Relaxed point defects in In6AsP5 (P3m1)

Each is one defect in a periodic cell, named by the atoms that it adds and removes. Nearby atoms may have rearranged, and its site needn't be the most stable one. Unless it was free, the lattice is the bulk crystal's, which may come from another functional.

One interstitial H atom (As7HIn42P35, charge +1), loosely relaxed in r2SCAN+rVV10:
85
Lattice="8.3516 7.2327 0 10.4395 -3.6164 0 4.1758 0 -20.5875" pbc="T T T"
In 10.437 -1.307 -20.562
In 12.655 2.448 -20.571
In 20.909 2.377 -20.55
In 14.595 6.023 -20.553
In 7.816 2.708 -20.362
As 10.436 -1.232 -17.953
As 14.621 -1.205 -17.972
As 12.552 2.421 -17.96
As 16.711 2.411 -17.969
As 8.344 2.415 -17.87
As 20.89 2.402 -17.938
As 14.62 6.024 -17.941
In 12.548 -2.404 -16.993
In 6.238 1.197 -16.954
In 10.493 1.185 -17.021
In 14.634 1.208 -16.992
In 18.795 1.249 -16.954
In 12.538 4.831 -16.967
In 16.701 4.817 -16.974
P 12.524 -2.401 -14.451
P 10.431 1.214 -14.475
P 14.61 1.211 -14.452
P 6.249 1.209 -14.422
P 18.782 1.221 -14.424
P 12.52 4.826 -14.432
P 16.695 4.826 -14.438
In 6.254 -1.211 -13.588
In 10.433 -1.204 -13.612
In 14.6 -1.201 -13.591
In 8.344 2.41 -13.608
In 12.516 2.402 -13.605
In 16.685 2.411 -13.589
In 10.433 6.034 -13.595
P 10.444 -1.211 -11.061
P 8.357 2.405 -11.057
P 12.53 2.404 -11.055
P 6.267 -1.21 -11.041
P 14.617 -1.208 -11.044
P 16.7 2.405 -11.045
P 10.442 6.028 -11.049
In 12.531 -2.405 -10.209
In 6.27 1.211 -10.212
In 10.446 1.204 -10.221
In 14.617 1.208 -10.206
In 8.356 4.825 -10.221
In 12.529 4.823 -10.218
In 16.713 4.824 -10.218
P 12.526 -2.405 -7.652
P 6.268 1.208 -7.655
P 10.445 1.204 -7.668
P 8.352 4.828 -7.666
P 12.523 4.823 -7.664
P 16.71 4.82 -7.664
P 14.614 1.207 -7.65
In 6.265 -1.221 -6.848
In 10.433 -1.209 -6.823
In 4.176 2.404 -6.823
In 8.362 2.411 -6.847
In 12.522 2.408 -6.828
In 16.701 2.404 -6.826
In 10.435 6.025 -6.829
P 6.274 -1.235 -4.289
P 10.438 -1.207 -4.261
P 8.383 2.419 -4.288
P 12.533 2.41 -4.265
P 16.709 2.396 -4.263
P 10.44 6.026 -4.267
P 4.188 2.401 -4.248
In 6.302 1.193 -3.533
In 8.36 -2.423 -3.431
In 12.529 -2.403 -3.45
In 10.455 1.211 -3.429
In 14.618 1.207 -3.446
In 8.36 4.825 -3.429
In 12.531 4.832 -3.442
P 6.568 1.051 -0.967
P 8.336 -2.462 -0.869
P 2.011 1.184 -0.878
P 10.497 1.195 -0.869
P 14.611 1.275 -0.873
P 8.362 4.826 -0.865
P 12.498 4.871 -0.879
H 5.43 1.728 -0.522
In 10.363 -1.215 -0.012
In 12.52 2.481 -0.012

One interstitial H atom (As7HIn42P35, charge -1), relaxed in r2SCAN+rVV10:
85
Lattice="8.3516 7.2327 0 10.4395 -3.6164 0 4.1758 0 -20.5875" pbc="T T T"
In 10.436 -1.209 -20.55
In 8.334 2.391 -20.526
In 12.508 2.409 -20.545
As 14.604 -1.092 -18.053
As 14.724 5.946 -18.056
As 16.704 2.403 -17.963
As 20.78 2.362 -18.042
As 10.593 -1.229 -17.932
As 8.18 2.253 -17.908
As 12.455 2.562 -17.924
In 18.75 1.081 -17.051
In 10.407 1.223 -17.063
In 14.535 1.303 -17.053
In 12.732 -2.519 -16.976
In 16.832 4.835 -17.045
In 12.532 5.081 -16.979
In 5.958 1.025 -16.917
H 4.232 0.015 -16.276
P 10.443 1.214 -14.484
P 14.624 1.195 -14.489
P 18.811 1.222 -14.487
P 16.699 4.831 -14.483
P 12.513 -2.389 -14.438
P 6.305 1.229 -14.4
P 12.535 4.802 -14.441
In 16.708 2.407 -13.662
In 6.253 -1.202 -13.631
In 10.418 -1.194 -13.631
In 14.622 -1.224 -13.63
In 8.39 2.435 -13.616
In 12.538 2.382 -13.635
In 10.46 6.037 -13.639
P 6.273 -1.217 -11.066
P 10.441 -1.208 -11.066
P 14.622 -1.203 -11.064
P 8.37 2.415 -11.055
P 12.535 2.401 -11.069
P 16.712 2.407 -11.089
P 10.446 6.025 -11.07
In 12.536 -2.406 -10.231
In 6.276 1.208 -10.244
In 10.453 1.206 -10.218
In 14.63 1.214 -10.229
In 8.36 4.832 -10.225
In 12.535 4.823 -10.233
In 16.713 4.819 -10.226
P 12.527 -2.407 -7.671
P 6.266 1.21 -7.685
P 10.441 1.209 -7.663
P 14.618 1.21 -7.67
P 8.351 4.829 -7.666
P 12.529 4.827 -7.673
P 16.704 4.823 -7.666
In 6.262 -1.203 -6.829
In 10.437 -1.209 -6.818
In 4.178 2.405 -6.829
In 8.345 2.407 -6.827
In 12.529 2.409 -6.823
In 16.699 2.407 -6.813
In 10.441 6.024 -6.819
P 6.27 -1.196 -4.278
P 10.445 -1.202 -4.266
P 4.185 2.402 -4.277
P 8.343 2.407 -4.275
P 12.535 2.407 -4.272
P 16.699 2.404 -4.263
P 10.449 6.017 -4.267
In 8.353 -2.403 -3.426
In 2.098 1.209 -3.424
In 6.266 1.212 -3.389
In 10.439 1.226 -3.42
In 14.613 1.194 -3.408
In 8.355 4.822 -3.423
In 12.552 4.824 -3.42
P 8.336 -2.406 -0.883
P 2.088 1.208 -0.882
P 10.418 1.232 -0.873
P 14.592 1.179 -0.861
P 8.342 4.813 -0.879
P 12.55 4.817 -0.876
P 6.25 1.209 -0.836
In 10.428 -1.202 -0.067
In 16.685 2.401 -0.063
In 10.441 6.011 -0.069
In 12.516 2.404 -0.004

One interstitial H atom (As7HIn42P35, atomic moments summing to 0.5 μB), relaxed in r2SCAN+rVV10:
85
Lattice="8.3516 7.2327 0 10.4395 -3.6164 0 4.1758 0 -20.5875" pbc="T T T"
In 10.459 -1.345 -20.582
In 20.902 2.34 -20.567
In 12.687 2.415 -20.582
In 14.566 6.076 -20.574
In 8.074 2.589 -20.511
As 10.418 -1.21 -17.965
As 14.594 -1.198 -17.965
As 12.518 2.418 -17.965
As 16.692 2.422 -17.959
As 8.282 2.442 -17.903
As 20.866 2.405 -17.942
As 14.6 6.043 -17.949
In 12.519 -2.396 -17.004
In 6.224 1.218 -16.957
In 10.411 1.227 -17.047
In 14.608 1.217 -17.001
In 18.774 1.239 -16.96
In 12.523 4.836 -16.99
In 16.685 4.831 -16.991
P 12.516 -2.395 -14.455
P 10.422 1.218 -14.485
P 14.603 1.217 -14.453
P 6.238 1.212 -14.417
P 18.78 1.23 -14.419
P 12.514 4.831 -14.442
P 16.687 4.834 -14.444
In 6.247 -1.208 -13.588
In 10.425 -1.197 -13.617
In 14.592 -1.195 -13.592
In 8.338 2.414 -13.615
In 12.506 2.407 -13.615
In 16.681 2.417 -13.595
In 10.431 6.042 -13.598
P 10.445 -1.211 -11.062
P 8.353 2.406 -11.056
P 12.528 2.405 -11.059
P 6.265 -1.209 -11.038
P 14.612 -1.205 -11.04
P 16.694 2.405 -11.047
P 10.443 6.034 -11.048
In 12.532 -2.401 -10.192
In 6.265 1.214 -10.204
In 10.444 1.206 -10.219
In 14.612 1.209 -10.193
In 8.355 4.829 -10.224
In 12.525 4.821 -10.214
In 16.714 4.825 -10.216
P 10.45 1.201 -7.669
P 8.35 4.83 -7.672
P 12.513 4.819 -7.664
P 16.712 4.816 -7.665
P 12.531 -2.401 -7.636
P 6.265 1.208 -7.646
P 14.611 1.202 -7.637
In 6.261 -1.23 -6.85
In 10.43 -1.209 -6.805
In 4.18 2.403 -6.771
In 8.368 2.412 -6.846
In 12.522 2.408 -6.808
In 16.701 2.401 -6.813
In 10.428 6.025 -6.813
P 6.266 -1.254 -4.304
P 10.427 -1.203 -4.251
P 8.392 2.426 -4.301
P 12.529 2.414 -4.256
P 16.709 2.399 -4.259
P 10.43 6.035 -4.259
P 4.198 2.397 -4.2
In 6.335 1.166 -3.526
In 8.349 -2.421 -3.404
In 12.514 -2.399 -3.406
In 10.449 1.214 -3.406
In 14.617 1.224 -3.407
In 8.354 4.824 -3.412
In 12.52 4.838 -3.424
P 6.755 0.92 -1.036
P 8.358 -2.506 -0.852
P 1.98 1.225 -0.857
P 10.548 1.206 -0.857
P 14.583 1.311 -0.859
P 8.362 4.797 -0.855
P 12.472 4.911 -0.867
H 5.536 1.655 -0.554
In 10.362 -1.194 -0.008
In 12.536 2.513 -0.005
